Relaxed structures: Ibam Ba2ZnBi2(110) on R3m InSe(0001)

2 cells of Ba2ZnBi2(110) on 8 of InSe(0001), with [001] along [10-10]; the film is strained by −0.3% and −1.8% in the plane and +0.8% along its normal. The learned potential PET-MAD placed the film on the substrate, for up to three pairs of terminations. DFT then relaxed up to 6 Å on each side of the interface, with the rest of the substrate held and the rest of the film rigid, and the same atoms of each slab alone.

The interface (32 Ba, 32 Bi, 48 In, 48 Se and 16 Zn atoms), relaxed in r2SCAN+rVV10:
176
Lattice="0 6.9663 0 -16.088 0 0 0 0 64" pbc="T T F"
Se -16.083 0.006 7.132
Se -12.061 0.006 7.132
Se -8.039 0.006 7.132
Se -4.017 0.006 7.132
Se -14.072 3.489 7.132
Se -10.05 3.489 7.132
Se -6.028 3.489 7.132
Se -2.006 3.489 7.132
In -16.083 2.328 8.405
In -12.061 2.328 8.405
In -8.039 2.328 8.405
In -4.017 2.328 8.405
In -14.072 5.812 8.405
In -10.05 5.812 8.405
In -6.028 5.812 8.405
In -2.006 5.812 8.405
In -12.066 2.322 11.201
In -8.044 2.322 11.201
In -4.022 2.322 11.201
In 0 2.322 11.201
In -14.077 5.805 11.201
In -10.055 5.805 11.201
In -6.033 5.805 11.201
In -2.011 5.805 11.201
Se -12.066 0 12.471
Se -8.044 0 12.471
Se -4.022 0 12.471
Se 0 0 12.471
Se -14.077 3.483 12.471
Se -10.055 3.483 12.471
Se -6.033 3.483 12.471
Se -2.011 3.483 12.471
Se -12.066 2.322 15.575
Se -8.044 2.322 15.575
Se -4.022 2.322 15.575
Se 0 2.322 15.575
Se -14.077 5.805 15.575
Se -10.055 5.805 15.575
Se -6.033 5.805 15.575
Se -2.011 5.805 15.575
In -14.077 1.161 16.845
In -10.055 1.161 16.845
In -6.033 1.161 16.845
In -2.011 1.161 16.845
In -12.066 4.644 16.845
In -8.044 4.644 16.845
In -4.022 4.644 16.845
In 0 4.644 16.845
In -14.077 1.161 19.633
In -10.055 1.161 19.633
In -6.033 1.161 19.633
In -2.011 1.161 19.633
In -12.066 4.644 19.633
In -8.044 4.644 19.633
In -4.022 4.644 19.633
In 0 4.644 19.633
Se -12.066 2.322 20.904
Se -8.044 2.322 20.904
Se -4.022 2.322 20.904
Se 0 2.322 20.904
Se -14.077 5.805 20.904
Se -10.055 5.805 20.904
Se -6.033 5.805 20.904
Se -2.011 5.805 20.904
Se -14.077 1.161 24.008
Se -10.055 1.161 24.008
Se -6.033 1.161 24.008
Se -2.011 1.161 24.008
Se -12.066 4.644 24.008
Se -8.044 4.644 24.008
Se -4.022 4.644 24.008
Se 0 4.644 24.008
In -4.023 0.014 25.23
In -10.042 3.481 25.244
In -12.065 0.007 25.279
In -14.088 3.486 25.265
In -6.043 3.478 25.278
In -2 3.481 25.28
In -16.084 6.963 25.282
In -8.052 6.96 25.303
In -4.016 0.044 27.981
In -14.141 3.417 28.044
In -9.973 3.424 28.002
In -12.069 0.051 28.083
In -6.093 3.425 28.08
In -1.926 3.455 28.082
In -16.082 6.937 28.085
In -7.961 6.924 28.121
Se -12.046 4.606 29.174
Se -4.014 4.645 29.188
Se -14.071 1.139 29.442
Se -10.022 1.144 29.379
Se -2.01 1.125 29.388
Se -16.065 4.645 29.43
Se -8.054 4.596 29.426
Se -5.978 1.145 29.455
Ba -12.021 2.766 31.913
Ba -3.959 6.444 31.941
Bi -3.932 2.91 32.488
Bi -11.971 6.295 32.5
Ba -7.387 2.901 33.418
Ba -15.421 6.303 33.426
Bi -14.865 2.818 33.901
Bi -6.818 6.387 33.899
Zn -12.768 1.04 34.586
Zn -4.729 1.206 34.59
Zn -12.766 4.596 34.57
Zn -4.727 4.601 34.573
Bi -10.589 2.833 35.163
Bi -2.546 6.364 35.172
Ba -1.978 2.876 35.537
Ba -10.021 6.32 35.536
Bi -5.504 2.889 36.677
Bi -13.545 6.319 36.675
Ba -13.533 2.864 37.341
Ba -5.489 6.347 37.341
Ba -8.706 2.845 38.274
Ba -0.662 6.328 38.274
Bi -0.687 2.837 38.974
Bi -8.731 6.321 38.974
Ba -4.134 2.869 40.056
Ba -12.178 6.352 40.056
Bi -11.593 2.88 40.453
Bi -3.549 6.363 40.453
Zn -9.473 1.113 41.086
Zn -1.419 1.119 41.097
Zn -9.463 4.602 41.097
Zn -1.429 4.596 41.086
Bi -7.345 2.827 41.728
Bi -15.389 6.31 41.728
Ba -14.807 2.843 42.126
Ba -6.763 6.326 42.126
Bi -2.17 2.869 43.208
Bi -10.214 6.352 43.208
Ba -10.237 2.864 43.906
Ba -2.193 6.347 43.906
Ba -5.409 2.845 44.839
Ba -13.453 6.328 44.839
Bi -13.478 2.837 45.539
Bi -5.434 6.321 45.539
Ba -0.837 2.869 46.622
Ba -8.881 6.352 46.622
Bi -8.296 2.88 47.018
Bi -0.252 6.363 47.018
Zn -14.21 1.119 47.663
Zn -6.177 1.113 47.652
Zn -14.221 4.596 47.652
Zn -6.167 4.602 47.663
Bi -4.048 2.827 48.293
Bi -12.092 6.31 48.293
Ba -11.511 2.843 48.691
Ba -3.467 6.326 48.691
Bi -14.962 2.869 49.773
Bi -6.918 6.352 49.773
Ba -6.94 2.864 50.472
Ba -14.984 6.347 50.472
Ba -2.112 2.845 51.404
Ba -10.156 6.328 51.404
Bi -10.18 2.845 52.08
Bi -2.136 6.329 52.08
Ba -13.675 2.851 53.233
Ba -5.631 6.334 53.233
Bi -5.02 2.848 53.594
Bi -13.064 6.331 53.594
Zn -2.877 1.045 54.192
Zn -10.923 1.162 54.191
Zn -10.921 4.528 54.192
Zn -2.879 4.645 54.191
Bi -0.789 2.846 54.898
Bi -8.833 6.329 54.898
Ba -8.251 2.849 55.219
Ba -0.206 6.332 55.219
Bi -11.689 2.843 56.346
Bi -3.645 6.326 56.346
Ba -3.587 2.841 56.834
Ba -11.631 6.325 56.834

The strained slab of Ibam Ba2ZnBi2(110) alone (32 Ba, 32 Bi and 16 Zn atoms), relaxed in r2SCAN+rVV10:
80
Lattice="0 6.9663 0 -16.088 0 0 0 0 38.4" pbc="T T F"
Ba -12.036 2.857 6.772
Ba -3.992 6.342 6.772
Bi -3.964 2.858 7.256
Bi -12.008 6.34 7.256
Ba -7.339 2.859 8.424
Ba -15.383 6.341 8.424
Bi -14.835 2.858 8.732
Bi -6.791 6.342 8.732
Zn -12.73 1.071 9.401
Zn -4.686 1.162 9.401
Zn -12.73 4.644 9.401
Zn -4.686 4.555 9.401
Bi -10.574 2.856 9.975
Bi -2.53 6.339 9.975
Ba -1.957 2.855 10.328
Ba -10.001 6.338 10.328
Bi -5.443 2.86 11.518
Bi -13.488 6.343 11.518
Ba -13.505 2.862 12.169
Ba -5.461 6.345 12.169
Ba -8.677 2.843 13.102
Ba -0.633 6.326 13.102
Bi -0.658 2.835 13.802
Bi -8.702 6.319 13.802
Ba -4.106 2.867 14.884
Ba -12.149 6.35 14.884
Bi -11.565 2.878 15.28
Bi -3.521 6.361 15.28
Zn -9.445 1.111 15.914
Zn -1.391 1.117 15.925
Zn -9.435 4.6 15.925
Zn -1.401 4.594 15.914
Bi -7.316 2.825 16.555
Bi -15.36 6.308 16.555
Ba -14.779 2.841 16.954
Ba -6.735 6.324 16.954
Bi -2.142 2.867 18.035
Bi -10.186 6.35 18.035
Ba -10.208 2.862 18.734
Ba -2.164 6.345 18.734
Ba -5.38 2.843 19.667
Ba -13.425 6.326 19.667
Bi -13.45 2.835 20.367
Bi -5.406 6.319 20.367
Ba -0.809 2.867 21.449
Ba -8.853 6.35 21.449
Bi -8.268 2.878 21.845
Bi -0.224 6.361 21.845
Zn -14.182 1.117 22.49
Zn -6.148 1.111 22.479
Zn -14.192 4.594 22.479
Zn -6.138 4.6 22.49
Bi -4.02 2.825 23.121
Bi -12.064 6.308 23.121
Ba -11.482 2.841 23.519
Ba -3.438 6.324 23.519
Bi -14.933 2.867 24.601
Bi -6.889 6.35 24.601
Ba -6.911 2.862 25.299
Ba -14.955 6.345 25.299
Ba -2.084 2.843 26.232
Ba -10.128 6.326 26.232
Bi -10.151 2.843 26.907
Bi -2.107 6.327 26.907
Ba -13.647 2.849 28.061
Ba -5.603 6.332 28.061
Bi -4.992 2.846 28.421
Bi -13.036 6.329 28.421
Zn -2.849 1.043 29.02
Zn -10.895 1.16 29.019
Zn -10.893 4.526 29.02
Zn -2.851 4.643 29.019
Bi -0.76 2.844 29.725
Bi -8.805 6.327 29.725
Ba -8.222 2.847 30.047
Ba -0.178 6.33 30.047
Bi -11.66 2.841 31.174
Bi -3.616 6.324 31.174
Ba -3.558 2.839 31.661
Ba -11.602 6.323 31.661
